Relaxed surfaces of Fe2Co21B6 (Fm-3m)

Miller indices refer to the conventional cell with roughly a = 10.4 Å. A slab's termination, or an adsorbate's site, needn't be the most stable one. Unless it was free, the lattice is the bulk crystal's, which may come from another functional.

A (111) slab (12 B, 42 Co and 4 Fe atoms, net moment 64.3 μB), relaxed in RPBE with the first 29 atoms held:
58
Lattice="7.4298 0 0 -3.7149 6.4344 0 0 0 25.6241" pbc="T T F"
Co 3.715 2.145 5.943
Co 2.498 0.042 6.735
Co 4.932 0.042 6.735
Co 1.286 2.142 6.735
Co 6.144 2.142 6.735
Co 0 4.29 6.731
Co 2.503 4.25 6.735
Co 4.927 4.25 6.735
Co 0 0 7.362
Fe 3.715 2.145 8.243
B 0 1.918 8.358
B -2.053 5.475 8.358
B 2.053 5.475 8.358
Co -1.252 3.567 8.744
Co 1.252 3.567 8.744
Co 0 5.735 8.744
Co 1.73 0.999 8.982
Co 5.7 0.999 8.982
Co 3.715 4.437 8.982
Co 0 2.041 10.443
Co -1.947 5.414 10.443
Co 1.947 5.414 10.443
Co 3.715 0.694 10.703
Co 2.459 2.87 10.703
Co 4.971 2.87 10.703
B 1.663 0.96 11.079
B 5.767 0.96 11.079
B 3.715 4.514 11.079
Fe 0 4.29 11.238
Co 0 0 11.854
Co -1.211 2.148 12.75
Co 1.211 2.148 12.75
Co -2.46 4.312 12.75
Co 2.46 4.312 12.75
Co -1.249 6.409 12.75
Co 1.249 6.409 12.75
Co 3.715 2.145 12.761
Co 0 4.29 13.649
Fe 0 0 14.198
B -1.65 3.337 14.449
B 1.65 3.337 14.449
B 0 6.194 14.449
Co 2.446 1.412 14.826
Co 4.984 1.412 14.826
Co 3.715 3.61 14.826
Co 0 2.203 15.021
Co -1.807 5.333 15.021
Co 1.807 5.333 15.021
Co -1.613 3.358 16.527
Co 1.613 3.358 16.527
Co 0 6.152 16.527
Co 1.266 0.731 16.766
Co 6.164 0.731 16.766
Co 3.715 4.972 16.766
Fe 3.715 2.145 16.931
B 0 2.274 17.029
B -1.745 5.297 17.029
B 1.745 5.297 17.029

A (111) slab (12 B, 42 Co and 4 Fe atoms, net moment 64.4 μB), relaxed in RPBE with the first 29 atoms held:
58
Lattice="7.4298 0 0 -3.7149 6.4344 0 0 0 25.6241" pbc="T T F"
B 0 2.273 6.094
B -1.747 5.298 6.094
B 1.747 5.298 6.094
Fe 3.715 2.145 6.188
Co 1.267 0.731 6.356
Co 6.163 0.731 6.356
Co 3.715 4.971 6.356
Co -1.614 3.358 6.591
Co 1.614 3.358 6.591
Co 0 6.154 6.591
Co 0 2.212 8.101
Co -1.799 5.328 8.101
Co 1.799 5.328 8.101
Co 2.446 1.412 8.297
Co 4.984 1.412 8.297
Co 3.715 3.61 8.297
B -1.648 3.338 8.673
B 1.648 3.338 8.673
B 0 6.193 8.673
Fe 0 0 8.9
Co 0 4.29 9.502
Co -1.203 2.145 10.37
Co 1.203 2.145 10.37
Co 3.715 2.145 10.37
Co -2.459 4.32 10.37
Co 2.459 4.32 10.37
Co -1.256 6.404 10.37
Co 1.256 6.404 10.37
Co 0 0 11.238
Fe 0 4.29 11.868
B 1.663 0.96 12.045
B 5.767 0.96 12.045
B 3.715 4.514 12.045
Co 3.715 0.7 12.419
Co 2.463 2.867 12.419
Co 4.966 2.867 12.419
Co 0 2.043 12.676
Co -1.946 5.413 12.676
Co 1.946 5.413 12.676
Co 1.729 0.998 14.14
Co 5.701 0.998 14.14
Co 3.715 4.438 14.14
Co -1.252 3.567 14.376
Co 1.252 3.567 14.376
Co 0 5.735 14.376
B 0 1.919 14.763
B -2.053 5.475 14.763
B 2.053 5.475 14.763
Fe 3.715 2.145 14.877
Co 0 0 15.76
Co 2.498 0.042 16.386
Co 4.932 0.042 16.386
Co 1.286 2.142 16.386
Co 6.144 2.142 16.386
Co 2.502 4.25 16.386
Co 4.927 4.25 16.386
Co 0 4.29 16.389
Co 3.715 2.145 17.178

A (111) slab with O added as an adsorbate (12 B, 42 Co, 4 Fe and 1 O atoms, net moment 65.6 μB), relaxed in RPBE with the first 29 atoms held:
59
Lattice="7.4298 0 0 -3.7149 6.4344 0 0 0 25.6241" pbc="T T F"
Co 3.715 2.145 5.943
Co 2.498 0.042 6.735
Co 4.932 0.042 6.735
Co 1.286 2.142 6.735
Co 6.144 2.142 6.735
Co 0 4.29 6.731
Co 2.503 4.25 6.735
Co 4.927 4.25 6.735
Co 0 0 7.362
Fe 3.715 2.145 8.243
B 0 1.918 8.358
B -2.053 5.475 8.358
B 2.053 5.475 8.358
Co -1.252 3.567 8.744
Co 1.252 3.567 8.744
Co 0 5.735 8.744
Co 1.73 0.999 8.982
Co 5.7 0.999 8.982
Co 3.715 4.437 8.982
Co 0 2.041 10.443
Co -1.947 5.414 10.443
Co 1.947 5.414 10.443
Co 3.715 0.694 10.703
Co 2.459 2.87 10.703
Co 4.971 2.87 10.703
B 1.663 0.96 11.079
B 5.767 0.96 11.079
B 3.715 4.514 11.079
Fe 0 4.29 11.238
Co 0 0.001 11.867
Co 3.718 2.138 12.75
Co -2.459 4.307 12.742
Co 2.461 4.311 12.745
Co -1.254 6.404 12.746
Co -1.206 2.14 12.77
Co 1.203 2.148 12.759
Co 1.252 6.406 12.751
Co -0.005 4.283 13.647
Fe -0.01 0.036 14.226
B 1.644 3.347 14.443
B -0.003 6.19 14.44
B -1.657 3.336 14.452
Co 2.434 1.412 14.803
Co 4.986 1.406 14.839
Co 3.718 3.606 14.814
Co -1.813 5.322 15.008
Co 1.798 5.331 15.017
Co -0.013 2.227 15.097
Co -1.732 3.392 16.545
Co 1.674 3.353 16.506
Co -0.01 6.16 16.51
Co 1.306 0.754 16.749
Co 3.695 5.009 16.736
Co 6.135 0.714 16.83
Fe 3.659 2.123 16.943
B -1.755 5.325 17.011
B 1.714 5.277 17.025
B 0.112 2.345 17.287
O -0.968 2.324 18.091
